Relaxed structures from a DFT study of Si on Hf's site next to interstitial F in HfO2 (P21/c)

They can include metastable forms and reference structures, such as a clean host or a free molecule. Learned potentials proposed many of the starting structures, and made any amorphous part.

A periodic cell (FHf47O96Si, charge -1), relaxed in HSE06:
145
Lattice="-4.2463 10.3485 -5.2284 4.2463 10.3485 5.2284 11.134 -5.1742 -5.2284" pbc="T T T"
Hf 7.731 7.547 -8.978
O 6.066 6.647 -8.216
O 6.534 3.688 -7.997
O 6.703 9.114 -7.726
O 8.517 1.746 -7.031
O 3.389 6.889 -7.043
O 8.584 6.877 -7.046
Hf -0.008 7.983 -6.759
Hf 5.121 2.843 -6.75
Hf 5.147 7.926 -6.743
F 6.739 5.288 -6.426
Hf 7.331 0.202 -6.332
Hf 2.209 5.393 -6.314
Hf 2.228 10.548 -6.315
Hf 7.339 10.569 -6.314
O 9.171 4.434 -6.051
Si 8.17 5.686 -6.07
O 9.059 -0.891 -6.028
O 3.894 4.32 -6.013
O -1.178 9.482 -6.027
O 3.94 9.457 -6.012
O 9.066 9.465 -6.024
O 10.936 -3.85 -5.429
O 5.761 1.229 -5.377
O 10.906 1.326 -5.352
O 0.613 6.512 -5.347
O 10.896 6.519 -5.333
O 0.655 11.676 -5.344
O 5.765 11.693 -5.348
O 10.897 11.693 -5.341
O 5.497 6.756 -5.068
O 1.127 9.018 -5.108
O 6.312 9.1 -5.107
O 6.009 3.629 -4.967
O 8.101 0.907 -4.46
O 8.197 6.152 -4.517
O 2.879 6.016 -4.399
O -2.169 11.235 -4.433
O 2.964 11.221 -4.429
O 8.116 11.273 -4.446
Hf 4.676 10.125 -4.157
Hf 9.776 -0.221 -4.13
Hf 4.681 4.978 -4.148
Hf -0.463 10.14 -4.147
Hf 9.787 10.124 -4.13
Hf 9.815 15.308 -4.13
Hf 9.926 4.915 -4.027
Hf 6.877 2.346 -3.699
Hf 12.05 2.342 -3.691
Hf 1.78 7.549 -3.704
Hf 6.81 7.587 -3.667
Hf 12.039 7.555 -3.694
Hf 1.781 12.71 -3.712
Hf 6.904 12.736 -3.691
Hf 11.995 12.739 -3.72
O 8.544 -1.621 -3.379
O 3.455 3.504 -3.364
O 8.614 3.508 -3.423
O -1.634 8.636 -3.417
O 3.479 8.644 -3.389
O 8.59 8.66 -3.394
O -1.64 13.826 -3.372
O 3.48 13.806 -3.418
O 8.456 13.947 -3.357
O 5.325 1.252 -2.732
O 10.453 1.269 -2.733
O 0.184 6.447 -2.723
O 10.476 6.404 -2.708
O 10.472 11.509 -2.722
O 0.2 11.618 -2.728
O 5.327 11.594 -2.729
O 5.321 16.788 -2.731
O 5.309 6.412 -2.614
O 5.794 -1.248 -2.5
O 0.673 3.931 -2.501
O 10.957 3.898 -2.471
O 10.937 9.03 -2.497
O 0.67 9.101 -2.488
O 5.797 9.076 -2.504
O 0.707 14.283 -2.491
O 5.765 14.272 -2.492
O 5.808 3.916 -2.442
O 7.67 6.816 -1.875
O 2.531 1.706 -1.831
O 7.654 1.698 -1.802
O 12.793 1.702 -1.829
O 2.496 6.89 -1.797
O 12.791 6.865 -1.833
O 7.661 12.043 -1.825
O 2.508 12.056 -1.816
O 2.515 17.252 -1.812
Hf -0.879 7.933 -1.561
Hf -0.888 2.798 -1.543
Hf 4.234 2.812 -1.527
Hf 9.348 2.796 -1.51
Hf 4.217 7.962 -1.508
Hf 9.342 7.964 -1.529
Hf 4.232 13.148 -1.531
Hf -0.816 13.22 -1.528
Hf 1.343 0.209 -1.117
Hf 1.335 5.379 -1.085
Hf 6.444 5.382 -1.065
Hf 1.332 10.569 -1.09
Hf 6.466 10.574 -1.093
Hf 1.352 15.765 -1.069
Hf 11.601 5.396 -1.046
O 3.036 4.284 -0.766
O 8.162 4.28 -0.784
O 13.293 4.273 -0.768
O 8.138 9.42 -0.784
O 3.033 9.472 -0.795
O 3.052 14.645 -0.809
O 4.871 6.508 -0.07
O 9.992 6.494 -0.118
O 4.889 11.671 -0.133
O 0.283 19.382 0.027
O 0.229 3.841 0.11
O 5.351 3.842 0.142
O 10.473 3.849 0.113
O 0.237 9.003 0.145
O 5.357 9.014 0.097
O 10.484 8.994 0.104
O 0.254 14.205 0.114
O 5.352 14.179 0.109
O 2.079 6.042 0.799
O 7.207 6.064 0.801
O 12.319 6.084 0.773
O 2.067 11.217 0.796
O 7.214 11.239 0.778
O 2.084 16.37 0.802
Hf 3.79 4.955 1.105
Hf 8.918 4.962 1.09
Hf 3.798 10.14 1.073
Hf 8.928 10.13 1.071
Hf 3.798 15.311 1.073
Hf 6.015 7.554 1.528
Hf 11.153 7.555 1.536
Hf 6.039 12.732 1.523
O 2.608 8.648 1.817
O 7.724 8.647 1.82
O 2.617 13.803 1.8
O 4.449 6.434 2.516
O 4.462 11.613 2.46
O 4.929 9.101 2.688
Hf 3.368 7.987 3.696

A periodic cell (FHf47O96Si, charge -1), relaxed in DD-r2SCAN (22% exact exchange):
145
Lattice="-4.2408 10.328 -5.2028 4.2408 10.328 5.2028 11.0645 -5.164 -5.2028" pbc="T T T"
Hf 7.668 7.533 -8.932
O 6.008 6.634 -8.169
O 6.497 3.693 -7.95
O 6.654 9.1 -7.693
O 8.443 1.76 -6.981
O 3.338 6.895 -6.992
O 8.504 6.878 -6.995
Hf 5.086 2.835 -6.717
Hf 5.103 7.912 -6.708
Hf -0.025 7.964 -6.724
F 6.67 5.287 -6.39
Hf 7.276 0.201 -6.301
Hf 2.181 5.38 -6.281
Hf 2.197 10.525 -6.283
Hf 7.284 10.547 -6.284
O 9.012 -0.869 -6.017
O 3.875 4.33 -6
O 9.107 4.437 -6.038
Si 8.097 5.674 -6.04
O -1.174 9.484 -6.015
O 3.915 9.457 -5.995
O 9.016 9.463 -6.011
O 10.861 -3.843 -5.397
O 5.712 1.23 -5.345
O 10.831 1.327 -5.32
O 0.59 6.502 -5.314
O 10.818 6.508 -5.303
O 0.63 11.655 -5.313
O 5.715 11.671 -5.315
O 10.821 11.671 -5.311
O 1.113 8.998 -5.087
O 6.271 9.08 -5.085
O 5.447 6.749 -5.041
O 5.98 3.624 -4.949
O 8.128 6.122 -4.487
O 8.039 0.89 -4.424
O 2.843 5.987 -4.359
O -2.183 11.194 -4.394
O 2.922 11.18 -4.387
O 8.051 11.234 -4.409
Hf 9.72 -0.216 -4.11
Hf 4.653 4.972 -4.13
Hf -0.469 10.123 -4.126
Hf 4.642 10.109 -4.133
Hf 9.73 10.109 -4.11
Hf 9.761 15.282 -4.107
Hf 9.864 4.911 -4.01
Hf 6.833 2.345 -3.68
Hf 11.977 2.342 -3.674
Hf 1.76 7.536 -3.685
Hf 11.968 7.543 -3.677
Hf 1.76 12.689 -3.693
Hf 6.858 12.713 -3.671
Hf 11.928 12.717 -3.703
Hf 6.768 7.576 -3.65
O 8.503 -1.63 -3.378
O 3.442 3.48 -3.364
O 8.572 3.489 -3.418
O -1.619 8.598 -3.418
O 3.463 8.61 -3.385
O 8.552 8.625 -3.394
O -1.63 13.78 -3.37
O 3.468 13.76 -3.417
O 8.425 13.898 -3.36
O 5.285 1.25 -2.713
O 10.387 1.267 -2.714
O 0.17 6.431 -2.704
O 10.409 6.392 -2.69
O 10.404 11.493 -2.704
O 0.184 11.592 -2.709
O 5.285 11.57 -2.71
O 5.281 16.753 -2.711
O 5.272 6.398 -2.599
O 5.764 -1.243 -2.491
O 0.669 3.925 -2.494
O 10.903 3.894 -2.464
O 10.882 9.02 -2.491
O 0.665 9.084 -2.48
O 5.766 9.063 -2.493
O 5.739 14.246 -2.483
O 0.7 14.256 -2.483
O 5.779 3.911 -2.435
O 2.498 1.725 -1.802
O 7.6 1.713 -1.775
O 12.711 1.719 -1.804
O 7.617 6.82 -1.849
O 2.464 6.897 -1.768
O 12.709 6.872 -1.807
O 7.606 12.037 -1.798
O 2.475 12.055 -1.786
O 2.481 17.24 -1.782
Hf -0.886 2.789 -1.535
Hf 4.211 2.804 -1.519
Hf 9.301 2.789 -1.501
Hf -0.882 7.917 -1.55
Hf 4.193 7.945 -1.499
Hf 9.296 7.947 -1.521
Hf 4.209 13.12 -1.521
Hf -0.817 13.189 -1.52
Hf 1.333 0.207 -1.112
Hf 1.323 5.366 -1.08
Hf 6.409 5.368 -1.059
Hf 1.32 10.545 -1.085
Hf 6.43 10.551 -1.086
Hf 1.341 15.729 -1.065
Hf 11.541 5.383 -1.04
O 3.033 4.297 -0.778
O 8.134 4.291 -0.794
O 13.241 4.285 -0.782
O 8.108 9.419 -0.794
O 3.03 9.475 -0.808
O 3.05 14.639 -0.823
O 4.841 6.497 -0.066
O 9.938 6.485 -0.111
O 4.859 11.651 -0.125
O 0.288 19.339 0.025
O 0.234 3.83 0.104
O 5.331 3.833 0.137
O 10.429 3.84 0.11
O 0.236 8.986 0.137
O 5.337 8.995 0.095
O 10.441 8.976 0.099
O 0.259 14.174 0.108
O 5.333 14.15 0.104
O 2.056 6.01 0.814
O 7.16 6.032 0.817
O 12.251 6.055 0.786
O 2.042 11.172 0.811
O 7.167 11.197 0.794
O 2.061 16.315 0.818
Hf 3.776 4.948 1.101
Hf 8.88 4.956 1.087
Hf 3.783 10.124 1.069
Hf 8.888 10.113 1.068
Hf 3.785 15.284 1.07
Hf 5.989 7.543 1.521
Hf 11.102 7.543 1.528
Hf 6.012 12.711 1.516
O 2.614 8.61 1.789
O 7.706 8.609 1.795
O 2.625 13.753 1.771
O 4.429 6.418 2.508
O 4.441 11.588 2.454
O 4.917 9.086 2.672
Hf 3.363 7.968 3.679

A periodic cell (FHf47O96Si, charge -1), relaxed in r2SCAN:
145
Lattice="-4.2421 10.3633 -5.2226 4.2421 10.3633 5.2226 11.0983 -5.1817 -5.2226" pbc="T T T"
Hf 7.698 7.554 -8.968
O 6.03 6.655 -8.203
O 6.527 3.705 -7.978
O 6.684 9.131 -7.721
O 8.475 1.766 -7.006
O 3.359 6.919 -7.017
O 8.535 6.906 -7.021
Hf 5.108 2.849 -6.741
Hf 5.127 7.943 -6.732
Hf -0.013 7.997 -6.748
F 6.69 5.309 -6.414
Hf 7.301 0.206 -6.327
Hf 2.195 5.404 -6.307
Hf 2.21 10.566 -6.308
Hf 7.308 10.587 -6.31
O 9.137 4.449 -6.062
Si 8.127 5.696 -6.06
O 9.041 -0.871 -6.043
O 3.893 4.347 -6.026
O -1.168 9.517 -6.041
O 3.933 9.49 -6.023
O 9.045 9.498 -6.037
O 10.891 -3.855 -5.42
O 5.731 1.235 -5.368
O 10.861 1.331 -5.342
O 0.596 6.525 -5.336
O 10.85 6.532 -5.324
O 0.637 11.696 -5.336
O 5.733 11.712 -5.337
O 10.852 11.713 -5.333
O 5.461 6.773 -5.061
O 1.127 9.028 -5.105
O 6.298 9.11 -5.103
O 6.005 3.637 -4.966
O 8.153 6.142 -4.497
O 8.065 0.892 -4.439
O 2.858 6.007 -4.374
O -2.181 11.231 -4.409
O 2.937 11.217 -4.402
O 8.078 11.271 -4.423
Hf 9.75 -0.222 -4.124
Hf 4.671 4.984 -4.141
Hf 4.661 10.138 -4.148
Hf 9.76 10.138 -4.125
Hf -0.463 10.154 -4.14
Hf 9.791 15.331 -4.123
Hf 9.897 4.921 -4.023
Hf 6.854 2.347 -3.695
Hf 12.01 2.344 -3.689
Hf 1.767 7.557 -3.7
Hf 6.786 7.598 -3.664
Hf 12 7.564 -3.693
Hf 1.769 12.728 -3.709
Hf 6.879 12.751 -3.688
Hf 11.959 12.757 -3.719
O 8.526 -1.638 -3.396
O 3.454 3.492 -3.38
O 8.596 3.5 -3.433
O -1.619 8.627 -3.434
O 3.476 8.639 -3.402
O 8.576 8.654 -3.41
O -1.63 13.827 -3.386
O 3.48 13.806 -3.432
O 8.448 13.944 -3.376
O 5.298 1.254 -2.726
O 10.411 1.27 -2.727
O 10.434 6.413 -2.701
O 0.171 6.453 -2.716
O 10.428 11.531 -2.717
O 0.186 11.631 -2.722
O 5.299 11.609 -2.723
O 5.293 16.81 -2.723
O 5.283 6.419 -2.611
O 5.785 -1.246 -2.499
O 0.678 3.94 -2.501
O 10.937 3.907 -2.47
O 0.673 9.117 -2.487
O 5.788 9.094 -2.502
O 10.915 9.05 -2.498
O 0.711 14.306 -2.491
O 5.76 14.296 -2.49
O 5.799 3.926 -2.443
O 7.636 6.847 -1.852
O 2.508 1.731 -1.807
O 7.621 1.72 -1.779
O 12.744 1.726 -1.807
O 2.475 6.921 -1.773
O 12.742 6.897 -1.811
O 2.486 12.096 -1.791
O 7.627 12.08 -1.802
O 2.492 17.3 -1.786
Hf -0.879 7.947 -1.554
Hf -0.884 2.805 -1.54
Hf 4.224 2.819 -1.523
Hf 9.326 2.804 -1.504
Hf 4.207 7.977 -1.503
Hf 9.321 7.98 -1.525
Hf -0.814 13.239 -1.525
Hf 4.224 13.169 -1.526
Hf 1.336 0.212 -1.119
Hf 1.326 5.389 -1.085
Hf 6.424 5.392 -1.063
Hf 1.323 10.587 -1.091
Hf 6.445 10.592 -1.092
Hf 1.345 15.789 -1.07
Hf 11.567 5.407 -1.046
O 3.041 4.313 -0.784
O 8.152 4.307 -0.8
O 13.271 4.301 -0.788
O 3.037 9.508 -0.814
O 8.127 9.453 -0.801
O 3.057 14.69 -0.829
O 4.849 6.521 -0.068
O 9.956 6.508 -0.113
O 4.867 11.691 -0.128
O 0.293 19.406 0.027
O 0.238 3.843 0.107
O 5.347 3.846 0.14
O 10.456 3.852 0.112
O 0.242 9.015 0.14
O 5.353 9.025 0.096
O 10.468 9.007 0.101
O 0.263 14.223 0.111
O 5.349 14.198 0.107
O 2.061 6.03 0.82
O 7.175 6.051 0.824
O 12.277 6.074 0.793
O 2.048 11.21 0.817
O 7.184 11.236 0.799
O 2.066 16.37 0.823
Hf 3.785 4.96 1.107
Hf 8.9 4.968 1.094
Hf 8.909 10.143 1.074
Hf 3.792 10.153 1.074
Hf 3.793 15.332 1.075
Hf 5.998 7.564 1.526
Hf 11.122 7.564 1.532
Hf 6.022 12.749 1.52
O 2.616 8.639 1.794
O 7.72 8.638 1.798
O 2.627 13.799 1.775
O 4.431 6.439 2.516
O 4.444 11.627 2.461
O 4.928 9.117 2.684
Hf 3.367 8 3.694
